Relaxed structures from a DFT study of Rh on W's site at the 1/2⟨111⟩ edge dislocation in W (Im-3m)

They can include metastable forms and reference structures, such as a clean host or a free molecule. Learned potentials proposed many of the starting structures, and made any amorphous part.

The defect in the dipole's cell (RhW608), relaxed in PBEsol with the first 429 atoms held:
609
Lattice="39.8148 0 0 0.4843 31.2347 -2.5757 0 0 7.7272" pbc="T T T"
W 0.711 15.689 -1.291
W 3.355 15.82 -1.294
W 16.659 15.759 -1.286
W 6.01 15.929 -1.294
W 14.012 15.882 -1.284
W 8.679 15.984 -1.291
W 11.351 15.967 -1.287
W 27.293 19.743 -1.307
W 29.903 19.706 -1.28
W 32.508 19.807 -1.268
W 24.691 19.888 -1.308
W 22.074 20.048 -1.298
W 35.114 19.969 -1.275
W 37.748 20.111 -1.284
W 0.592 20.234 -1.29
W 19.429 20.182 -1.291
W 3.272 20.339 -1.292
W 16.762 20.297 -1.286
W 5.967 20.417 -1.292
W 11.377 20.444 -1.288
W 14.076 20.389 -1.286
W 8.672 20.455 -1.29
W 28.317 24.322 -1.302
W 25.301 24.433 -1.316
W 34.634 24.493 -1.264
W 22.467 24.559 -1.307
W 37.432 24.606 -1.277
W 0.388 24.712 -1.285
W 19.688 24.675 -1.297
W 3.152 24.807 -1.289
W 16.925 24.777 -1.291
W 5.909 24.88 -1.291
W 8.663 24.918 -1.29
W 11.415 24.911 -1.289
W 14.168 24.861 -1.289
W 28.538 28.661 -1.29
W 31.413 28.692 -1.287
W 25.661 28.755 -1.287
W 34.294 28.822 -1.287
W 22.781 28.905 -1.29
W 19.92 29.047 -1.291
W 37.164 28.962 -1.287
W 40.011 29.091 -1.287
W 3.028 29.21 -1.289
W 17.08 29.177 -1.29
W 5.849 29.31 -1.29
W 14.257 29.289 -1.29
W 8.653 29.368 -1.291
W 11.45 29.361 -1.29
W 31.744 24.36 -1.244
W 5.374 9.097 -0.057
W 7.901 9.272 -0.063
W 26.541 22.045 -0.076
W 0.574 0.068 -0.001
W 17.627 0.074 -0.002
W 3.426 0.197 -0.001
W 14.772 0.211 -0.003
W 6.273 0.311 -0.003
W 11.928 0.324 0
W 9.102 0.365 -0.002
W 37.372 4.295 -0.003
W 0.37 4.408 -0.006
W 3.21 4.536 -0.01
W 14.991 4.553 0.006
W 6.105 4.687 -0.01
W 12.079 4.715 -0.001
W 9.093 4.819 0
W 37.193 8.722 -0.002
W 39.901 8.827 -0.008
W 2.76 8.949 -0.023
W 10.375 9.293 0.041
W 37.052 13.234 0.002
W 39.701 13.363 0
W 2.523 13.502 -0.004
W 5.157 13.643 -0.005
W 7.801 13.742 -0.004
W 13.098 13.666 0.002
W 10.452 13.753 0
W 34.318 17.644 0.003
W 36.952 17.787 0.001
W 18.472 17.949 0.001
W 39.592 17.923 -0.003
W 2.43 18.047 -0.005
W 5.097 18.148 -0.005
W 15.82 18.071 0.002
W 7.779 18.21 -0.003
W 10.468 18.217 0
W 13.151 18.166 0.002
W 29.042 21.943 -0.008
W 23.981 22.227 -0.038
W 34.084 22.199 0.041
W 36.724 22.337 0.015
W 21.334 22.366 -0.014
W 18.644 22.481 -0.005
W 39.41 22.452 0.003
W 2.308 22.552 -0.002
W 5.031 22.632 -0.004
W 15.933 22.578 -0.001
W 7.758 22.681 -0.003
W 10.486 22.687 -0.001
W 13.212 22.651 0
W 27.516 26.477 0.012
W 30.499 26.459 -0.01
W 24.566 26.638 -0.007
W 33.462 26.607 0.008
W 21.699 26.785 -0.009
W 36.336 26.751 0.008
W 18.875 26.91 -0.005
W 39.164 26.873 0.003
W 2.158 26.983 0
W 16.072 27.02 -0.002
W 4.952 27.076 -0.002
W 7.733 27.134 -0.003
W 10.508 27.145 -0.002
W 13.285 27.104 -0.001
W 33.269 30.965 0
W 36.119 31.087 -0.002
W 38.972 31.217 -0.001
W 12.895 9.13 0.063
W 31.534 22.019 0.076
W 7.845 6.914 1.249
W 36.509 2.071 1.286
W 39.346 2.193 1.285
W 2.385 2.325 1.284
W 13.895 2.44 1.286
W 5.261 2.468 1.286
W 8.141 2.579 1.282
W 11.014 2.568 1.288
W 36.365 6.465 1.286
W 39.13 6.564 1.281
W 2.091 6.674 1.271
W 4.908 6.789 1.259
W 14.248 6.765 1.31
W 11.331 6.902 1.325
W 36.219 10.936 1.29
W 38.894 11.047 1.287
W 1.731 11.175 1.279
W 4.355 11.326 1.27
W 14.775 11.3 1.302
W 6.958 11.479 1.267
W 9.565 11.543 1.288
W 12.173 11.461 1.306
W 36.124 15.464 1.291
W 38.766 15.598 1.287
W 1.592 15.734 1.284
W 14.896 15.844 1.292
W 4.239 15.86 1.281
W 12.24 15.945 1.29
W 6.899 15.955 1.283
W 9.57 15.986 1.287
W 28.16 19.714 1.275
W 30.771 19.728 1.302
W 25.556 19.831 1.266
W 33.374 19.86 1.307
W 22.949 19.998 1.275
W 35.988 20.02 1.298
W 20.313 20.139 1.283
W 38.631 20.154 1.289
W 1.483 20.271 1.284
W 17.653 20.261 1.288
W 4.169 20.369 1.283
W 6.868 20.435 1.285
W 12.278 20.431 1.289
W 14.973 20.361 1.29
W 9.574 20.457 1.287
W 29.625 24.324 1.299
W 26.275 24.381 1.25
W 32.724 24.407 1.321
W 23.402 24.52 1.266
W 35.573 24.531 1.308
W 20.612 24.637 1.277
W 38.357 24.643 1.295
W 1.309 24.746 1.289
W 17.845 24.745 1.283
W 4.072 24.835 1.286
W 15.086 24.836 1.286
W 6.828 24.898 1.285
W 9.58 24.921 1.286
W 12.332 24.899 1.287
W 26.622 28.713 1.289
W 29.496 28.659 1.29
W 32.372 28.73 1.287
W 23.739 28.855 1.287
W 35.253 28.87 1.289
W 20.871 29.001 1.285
W 38.115 29.006 1.289
W 1.141 29.131 1.288
W 18.025 29.135 1.285
W 3.97 29.246 1.286
W 6.786 29.336 1.285
W 12.383 29.343 1.285
W 15.196 29.255 1.286
W 9.586 29.374 1.285
W 3.644 8.994 2.544
W 6.228 9.16 2.504
W 8.746 9.3 2.54
W 27.375 21.99 2.507
W 24.843 22.174 2.525
W 18.579 0.028 2.575
W 1.525 0.112 2.575
W 4.377 0.238 2.574
W 15.724 0.166 2.573
W 7.218 0.338 2.571
W 12.874 0.291 2.574
W 10.042 0.362 2.574
W 35.505 4.226 2.575
W 38.308 4.331 2.572
W 1.313 4.449 2.568
W 4.167 4.583 2.566
W 7.089 4.737 2.574
W 13.058 4.661 2.581
W 10.076 4.81 2.566
W 38.098 8.755 2.572
W 0.982 8.865 2.564
W 13.754 9.07 2.625
W 11.222 9.255 2.642
W 37.936 13.276 2.577
W 0.766 13.408 2.574
W 3.401 13.55 2.571
W 13.976 13.623 2.578
W 6.037 13.683 2.571
W 11.336 13.732 2.577
W 8.685 13.758 2.573
W 32.56 17.559 2.578
W 35.196 17.692 2.578
W 37.831 17.834 2.575
W 19.353 17.905 2.576
W 0.66 17.966 2.572
W 16.705 18.033 2.577
W 3.317 18.084 2.57
W 14.043 18.138 2.578
W 5.99 18.174 2.571
W 8.675 18.219 2.573
W 11.364 18.205 2.576
W 29.852 21.943 2.608
W 32.369 22.081 2.645
W 34.953 22.248 2.605
W 22.222 22.323 2.556
W 19.544 22.444 2.569
W 37.614 22.377 2.585
W 0.498 22.487 2.577
W 16.838 22.548 2.574
W 3.215 22.581 2.572
W 14.12 22.63 2.576
W 5.939 22.653 2.572
W 8.667 22.688 2.573
W 11.395 22.68 2.575
W 28.518 26.434 2.583
W 31.505 26.505 2.575
W 25.536 26.583 2.568
W 22.649 26.739 2.566
W 34.427 26.659 2.583
W 37.282 26.793 2.581
W 19.814 26.871 2.57
W 40.102 26.911 2.577
W 3.09 27.016 2.574
W 17.005 26.986 2.572
W 5.88 27.1 2.573
W 8.658 27.144 2.573
W 11.433 27.137 2.574
W 14.212 27.08 2.574
W 34.218 31.004 2.575
W 37.07 31.13 2.574
W 3.022 6.712 3.841
W 5.87 6.835 3.829
W 5.223 11.382 3.842
W 7.826 11.514 3.846
W 26.424 19.783 3.842
W 23.821 19.945 3.847
W 27.263 24.342 3.824
W 24.346 24.479 3.839
W 21.538 24.598 3.849
W 34.625 1.996 3.863
W 37.454 2.111 3.861
W 0.48 2.236 3.86
W 3.342 2.372 3.86
W 14.856 2.39 3.862
W 6.223 2.512 3.862
W 11.973 2.532 3.86
W 9.099 2.584 3.859
W 37.286 6.497 3.86
W 0.238 6.599 3.854
W 8.96 6.919 3.85
W 12.319 6.864 3.899
W 37.113 10.971 3.865
W 39.78 11.088 3.86
W 2.609 11.222 3.852
W 13.041 11.413 3.883
W 10.437 11.53 3.874
W 34.358 15.382 3.868
W 37.005 15.508 3.865
W 39.646 15.643 3.862
W 2.473 15.778 3.858
W 15.778 15.802 3.867
W 5.124 15.897 3.857
W 13.127 15.916 3.867
W 7.788 15.974 3.86
W 10.46 15.981 3.864
W 29.031 19.7 3.86
W 31.639 19.763 3.882
W 34.242 19.916 3.879
W 21.195 20.095 3.856
W 36.866 20.067 3.87
W 18.542 20.222 3.863
W 39.518 20.195 3.863
W 2.377 20.306 3.859
W 15.868 20.331 3.865
W 5.068 20.395 3.859
W 7.77 20.447 3.861
W 13.178 20.412 3.865
W 10.476 20.453 3.863
W 30.748 24.329 3.899
W 33.686 24.453 3.89
W 36.505 24.568 3.879
W 18.767 24.71 3.857
W 39.28 24.678 3.868
W 2.231 24.778 3.863
W 16.005 24.808 3.861
W 4.99 24.859 3.861
W 7.746 24.911 3.861
W 10.498 24.919 3.862
W 13.25 24.882 3.862
W 27.58 28.676 3.862
W 30.454 28.664 3.868
W 24.7 28.804 3.863
W 33.333 28.774 3.864
W 36.209 28.917 3.865
W 21.824 28.954 3.861
W 39.063 29.049 3.864
W 18.971 29.092 3.86
W 2.086 29.171 3.863
W 16.137 29.217 3.861
W 4.91 29.28 3.861
W 13.319 29.319 3.861
W 7.72 29.356 3.861
W 10.518 29.371 3.861
W 16.676 0.12 5.149
W 5.325 0.277 5.149
W 13.822 0.253 5.149
W 8.161 0.356 5.148
W 36.438 4.259 5.149
W 39.246 4.369 5.146
W 2.259 4.491 5.142
W 5.133 4.634 5.141
W 11.078 4.768 5.137
W 39.001 8.79 5.146
W 1.873 8.905 5.135
W 4.513 9.043 5.108
W 7.064 9.223 5.073
W 1.645 13.455 5.149
W 4.278 13.598 5.146
W 6.918 13.717 5.147
W 38.711 17.879 5.149
W 1.544 18.008 5.147
W 4.206 18.118 5.146
W 6.884 18.195 5.147
W 28.222 21.951 5.107
W 25.703 22.115 5.086
W 23.107 22.277 5.124
W 20.442 22.406 5.141
W 17.742 22.515 5.148
W 4.122 22.608 5.147
W 6.848 22.669 5.148
W 29.501 26.424 5.149
W 23.604 26.691 5.143
W 20.755 26.829 5.144
W 17.939 26.949 5.147
W 6.806 27.119 5.148
W 9.583 27.148 5.149
W 15.141 27.052 5.149
W 39.438 0.025 5.15
W 2.475 0.155 5.151
W 10.984 0.347 5.151
W 14.028 4.606 5.156
W 8.095 4.783 5.159
W 12.057 9.2 5.225
W 9.556 9.3 5.156
W 36.167 13.195 5.154
W 38.819 13.319 5.152
W 14.854 13.577 5.154
W 12.218 13.703 5.154
W 9.568 13.762 5.15
W 33.439 17.599 5.154
W 36.074 17.739 5.153
W 17.589 17.992 5.153
W 14.932 18.106 5.154
W 9.572 18.221 5.15
W 12.259 18.189 5.153
W 30.696 21.97 5.212
W 33.223 22.145 5.207
W 35.836 22.293 5.172
W 38.511 22.415 5.157
W 1.403 22.52 5.151
W 15.027 22.606 5.151
W 9.577 22.69 5.15
W 12.304 22.668 5.151
W 26.515 26.529 5.15
W 32.489 26.555 5.159
W 35.384 26.706 5.16
W 38.225 26.834 5.155
W 1.223 26.947 5.152
W 4.022 27.047 5.15
W 12.358 27.123 5.15
W 32.322 30.931 5.152
W 35.168 31.045 5.15
W 38.021 31.173 5.15
W 35.567 2.032 6.438
W 38.399 2.151 6.436
W 1.431 2.28 6.436
W 15.814 2.339 6.439
W 4.301 2.42 6.437
W 12.933 2.49 6.436
W 7.182 2.55 6.436
W 10.057 2.582 6.439
W 38.208 6.53 6.435
W 1.163 6.636 6.426
W 3.961 6.749 6.413
W 6.849 6.882 6.393
W 38.005 11.008 6.439
W 0.849 11.131 6.433
W 3.483 11.273 6.424
W 6.089 11.435 6.417
W 8.694 11.537 6.429
W 35.241 15.422 6.443
W 37.886 15.553 6.44
W 13.293 6.811 6.466
W 10.273 6.922 6.451
W 13.906 11.357 6.457
W 11.304 11.501 6.455
W 19.299 15.621 -1.288
W 26.239 4.122 0.001
W 29.006 4.104 -0.004
W 31.788 4.124 0.003
W 23.453 4.188 0.005
W 34.573 4.195 0
W 20.659 4.297 0.002
W 17.841 4.416 0.005
W 23.59 8.637 -0.042
W 26.3 8.574 0.026
W 29.009 8.552 0.011
W 31.744 8.574 0.003
W 34.473 8.634 0.003
W 20.859 8.728 0.001
W 18.155 8.838 0.006
W 15.491 8.968 0.025
W 29.017 13.013 -0.005
W 31.71 13.047 0.004
W 23.662 13.143 0
W 26.336 13.05 -0.003
W 34.389 13.124 0.004
W 21.008 13.25 -0.004
W 18.364 13.384 -0.002
W 15.732 13.527 0.002
W 26.378 17.539 -0.004
W 29.028 17.48 -0.001
W 31.678 17.524 0.003
W 23.742 17.667 -0.004
W 21.111 17.811 -0.002
W 27.612 30.896 -0.001
W 30.434 30.888 0.002
W 24.773 30.993 0.001
W 21.92 31.124 0.001
W 25.276 1.925 1.288
W 28.078 1.873 1.289
W 30.874 1.889 1.287
W 22.458 2.028 1.288
W 33.684 1.962 1.288
W 19.625 2.154 1.29
W 16.771 2.29 1.288
W 28.098 6.326 1.289
W 30.848 6.333 1.291
W 22.593 6.438 1.291
W 25.347 6.365 1.29
W 33.604 6.384 1.29
W 19.832 6.534 1.291
W 17.06 6.646 1.3
W 25.418 10.826 1.285
W 28.118 10.788 1.287
W 30.823 10.794 1.291
W 33.526 10.847 1.292
W 22.729 10.912 1.284
W 20.056 11.02 1.285
W 17.403 11.149 1.292
W 25.469 15.328 1.283
W 28.135 15.259 1.286
W 30.806 15.267 1.289
W 33.472 15.345 1.292
W 22.818 15.44 1.283
W 20.178 15.575 1.287
W 17.54 15.713 1.29
W 27.166 4.101 2.573
W 29.936 4.1 2.578
W 32.715 4.143 2.577
W 24.384 4.166 2.576
W 21.599 4.266 2.582
W 18.783 4.374 2.579
W 15.947 4.505 2.582
W 24.468 8.615 2.552
W 27.181 8.562 2.617
W 29.925 8.555 2.578
W 32.656 8.59 2.58
W 21.768 8.695 2.566
W 35.379 8.661 2.577
W 19.056 8.8 2.58
W 16.375 8.921 2.593
W 27.233 13.041 2.57
W 29.919 13.022 2.578
W 24.553 13.102 2.572
W 32.606 13.068 2.579
W 21.896 13.203 2.576
W 35.279 13.158 2.579
W 19.245 13.339 2.572
W 16.609 13.479 2.576
W 27.261 17.511 2.572
W 29.912 17.483 2.576
W 24.621 17.619 2.571
W 21.989 17.764 2.573
W 28.553 30.882 2.577
W 31.378 30.904 2.578
W 25.721 30.952 2.576
W 22.872 31.079 2.577
W 20.016 31.217 2.575
W 26.324 10.83 3.85
W 26.211 1.902 3.865
W 29.01 1.869 3.865
W 31.809 1.907 3.864
W 23.4 1.99 3.865
W 20.571 2.111 3.864
W 17.725 2.244 3.865
W 26.27 6.324 3.851
W 29.013 6.324 3.868
W 31.766 6.346 3.866
W 23.536 6.435 3.879
W 34.525 6.407 3.864
W 20.754 6.5 3.867
W 17.985 6.606 3.871
W 15.195 6.724 3.883
W 29.017 10.784 3.867
W 31.724 10.807 3.866
W 23.642 10.855 3.872
W 34.427 10.874 3.867
W 20.946 10.983 3.861
W 18.284 11.105 3.865
W 15.65 11.246 3.874
W 26.356 15.296 3.86
W 29.026 15.255 3.863
W 31.697 15.287 3.866
W 23.7 15.399 3.858
W 21.058 15.529 3.86
W 18.419 15.667 3.864
W 22.643 8.665 5.147
W 25.444 13.073 5.148
W 22.777 13.171 5.146
W 20.126 13.294 5.149
W 28.143 17.489 5.149
W 25.499 17.577 5.147
W 22.866 17.715 5.147
W 25.312 4.143 5.152
W 28.087 4.099 5.154
W 30.861 4.11 5.153
W 22.526 4.225 5.151
W 33.642 4.167 5.152
W 19.722 4.335 5.154
W 16.897 4.46 5.158
Rh 25.389 8.588 5.155
W 28.133 8.552 5.156
W 30.843 8.562 5.157
W 33.563 8.611 5.155
W 36.286 8.691 5.152
W 19.948 8.763 5.15
W 17.265 8.878 5.163
W 14.617 9.017 5.187
W 28.125 13.024 5.152
W 30.815 13.03 5.154
W 33.498 13.093 5.154
W 17.487 13.43 5.151
W 30.796 17.499 5.153
W 20.233 17.859 5.151
W 26.666 30.922 5.151
W 29.493 30.878 5.152
W 23.822 31.033 5.153
W 20.968 31.171 5.151
W 27.145 1.883 6.44
W 29.942 1.876 6.441
W 32.746 1.933 6.44
W 24.34 1.957 6.44
W 21.515 2.068 6.44
W 18.676 2.198 6.441
W 29.931 6.325 6.441
W 27.159 6.358 6.428
W 32.687 6.362 6.442
W 35.442 6.435 6.439
W 21.676 6.469 6.438
W 18.911 6.571 6.446
W 27.196 10.769 6.425
W 29.921 10.787 6.441
W 32.628 10.826 6.444
W 21.838 10.945 6.434
W 24.511 10.871 6.446
W 35.322 10.903 6.443
W 19.17 11.061 6.439
W 16.522 11.196 6.447
W 27.245 15.275 6.436
W 29.916 15.256 6.441
W 32.585 15.312 6.443
W 24.584 15.359 6.433
W 21.937 15.486 6.435
W 24.423 6.362 6.454
W 16.128 6.685 6.456

The defect in the perfect supercell (RhW215), relaxed in PBEsol with the first 40 atoms held:
216
Lattice="21.8559 0 0 10.9279 20.0759 3.8636 0 0 7.7272" pbc="T T T"
W 13.66 0 0
W 14.571 0 2.576
W 14.571 8.923 2.576
W 9.107 13.384 2.576
W 11.839 13.384 2.576
W 14.571 13.384 2.576
W 17.303 13.384 2.576
W 13.66 2.231 3.864
W 13.66 6.692 3.864
W 13.66 11.153 3.864
W 21.856 15.615 3.864
W 24.588 15.615 3.864
W 27.32 15.615 3.864
W 12.749 0 5.152
W 12.749 8.923 5.152
W 10.017 13.384 5.152
W 12.749 13.384 5.152
W 15.481 13.384 5.152
W 18.213 13.384 5.152
W 23.677 17.845 5.152
W 26.409 17.845 5.152
W 11.839 11.153 6.439
W 14.571 11.153 6.439
W 20.035 15.615 6.439
W 22.767 15.615 6.439
W 25.499 15.615 6.439
W 28.231 15.615 6.439
W 13.66 8.923 7.727
W 10.928 13.384 7.727
W 13.66 13.384 7.727
W 16.392 13.384 7.727
W 24.588 17.845 7.727
W 12.749 11.153 9.015
W 15.481 11.153 9.015
W 20.945 15.615 9.015
W 23.677 15.615 9.015
W 26.409 15.615 9.015
W 29.141 15.615 9.015
W 22.767 17.845 10.303
W 25.499 17.845 10.303
W 2.733 0.005 0.001
W 5.463 0.003 0.003
W 8.194 0.003 0.001
W 10.928 0.001 0.001
W 16.393 0.001 0
W 19.127 0.003 0
W 1.816 2.208 1.304
W 7.284 2.232 1.289
W 10.017 2.23 1.29
W 12.749 2.232 1.289
W 15.482 2.231 1.288
W 18.217 2.232 1.288
W 20.952 2.234 1.284
W 4.532 2.258 1.277
W 7.284 6.691 1.289
W 10.018 6.693 1.29
W 12.749 6.692 1.289
W 15.482 6.692 1.288
W 18.216 6.691 1.288
W 23.67 6.71 1.299
W 22.789 4.459 2.534
W 3.645 0.005 2.576
W 6.369 0.01 2.573
W 9.106 0.001 2.577
W 11.839 0 2.577
W 17.303 0.001 2.576
W 20.037 0.003 2.575
W 3.652 4.462 2.603
W 6.366 4.462 2.586
W 9.104 4.462 2.577
W 11.839 4.462 2.577
W 14.572 4.462 2.577
W 17.303 4.461 2.575
W 20.039 4.461 2.576
W 6.369 8.915 2.572
W 9.105 8.922 2.578
W 11.838 8.923 2.577
W 17.303 8.921 2.575
W 20.036 8.92 2.575
W 22.766 8.925 2.579
W 25.499 8.919 2.577
W 20.035 13.383 2.576
W 22.766 13.384 2.576
W 25.498 13.382 2.576
W 28.23 13.383 2.576
W 2.733 2.236 3.865
W 5.464 2.234 3.864
W 8.194 2.233 3.866
W 10.927 2.232 3.865
W 16.394 2.231 3.863
W 19.128 2.233 3.862
W 21.858 2.232 3.867
W 5.463 6.691 3.863
W 8.193 6.69 3.867
W 10.927 6.691 3.865
W 16.394 6.691 3.863
W 19.127 6.689 3.862
W 21.858 6.689 3.864
W 24.588 6.686 3.864
W 8.195 11.152 3.863
W 10.927 11.153 3.864
W 16.393 11.153 3.864
W 19.126 11.152 3.865
W 21.856 11.151 3.864
W 24.588 11.153 3.863
W 27.32 11.152 3.864
W 10.929 15.617 3.864
W 13.66 15.614 3.864
W 16.392 15.616 3.865
W 19.123 15.616 3.864
W 30.052 15.615 3.863
W 20.956 4.461 5.143
W 23.671 4.461 5.127
W 26.411 8.926 5.148
W 1.822 0.004 5.152
W 7.285 0.003 5.153
W 10.017 0.001 5.152
W 15.482 0 5.151
W 18.215 0.001 5.15
W 20.952 0.008 5.156
W 4.534 4.464 5.196
W 7.283 4.461 5.153
W 10.018 4.462 5.154
W 12.749 4.461 5.152
W 15.482 4.461 5.151
W 18.218 4.461 5.151
W 7.284 8.92 5.153
W 10.017 8.922 5.152
W 15.482 8.922 5.151
W 18.215 8.922 5.151
W 20.952 8.913 5.155
W 23.677 8.918 5.152
W 7.285 13.383 5.152
W 20.946 13.383 5.151
W 23.678 13.383 5.151
W 26.41 13.384 5.151
W 10.017 17.846 5.152
W 12.751 17.849 5.151
W 15.481 17.847 5.151
W 18.213 17.848 5.153
W 20.945 17.847 5.151
W 29.142 17.846 5.152
W 3.652 2.212 6.428
W 6.372 2.234 6.444
W 9.105 2.232 6.441
W 11.839 2.231 6.44
W 14.572 2.231 6.439
W 17.303 2.23 6.438
W 20.037 2.232 6.44
W 6.37 6.689 6.445
W 9.104 6.691 6.441
W 11.839 6.692 6.441
W 14.572 6.691 6.439
W 17.304 6.693 6.438
W 20.038 6.691 6.439
W 25.505 6.715 6.426
W 6.375 11.153 6.439
W 9.107 11.153 6.439
W 17.304 11.152 6.44
W 20.035 11.151 6.439
W 22.767 11.152 6.44
W 25.498 11.15 6.44
W 9.107 15.616 6.439
W 11.838 15.614 6.441
W 14.57 15.616 6.44
W 17.302 15.616 6.44
W 11.838 20.072 6.444
W 22.791 2.259 6.455
W 22.79 6.665 6.452
W 0.002 0.002 7.727
Rh 2.735 4.458 7.731
W 5.489 4.462 7.732
W 8.203 4.461 7.732
W 10.926 4.462 7.728
W 13.661 4.462 7.728
W 16.395 4.461 7.728
W 19.119 4.462 7.723
W 21.833 4.462 7.724
W 5.463 8.921 7.729
W 8.194 8.921 7.728
W 10.927 8.922 7.728
W 16.393 8.922 7.727
W 19.127 8.92 7.727
W 21.858 8.92 7.725
W 24.589 8.918 7.728
W 8.196 13.384 7.728
W 19.125 13.383 7.727
W 21.857 13.383 7.727
W 24.588 13.385 7.727
W 27.319 13.382 7.727
W 10.928 17.847 7.728
W 13.66 17.846 7.729
W 16.393 17.848 7.728
W 19.123 17.847 7.726
W 21.855 17.846 7.727
W 27.321 17.845 7.727
W 30.053 17.847 7.729
W 4.532 6.664 9.002
W 20.95 6.689 9.012
W 7.285 11.151 9.016
W 10.016 11.152 9.015
W 18.213 11.152 9.015
W 20.945 11.152 9.015
W 23.678 11.151 9.014
W 26.409 11.152 9.015
W 10.018 15.616 9.015
W 12.75 15.617 9.016
W 15.482 15.615 9.015
W 18.213 15.616 9.015
W 15.484 20.073 9.012
W 11.839 17.847 10.304
W 14.571 17.848 10.304
W 17.303 17.847 10.304
W 20.035 17.846 10.303
W 28.232 17.847 10.303
W 30.964 17.848 10.303
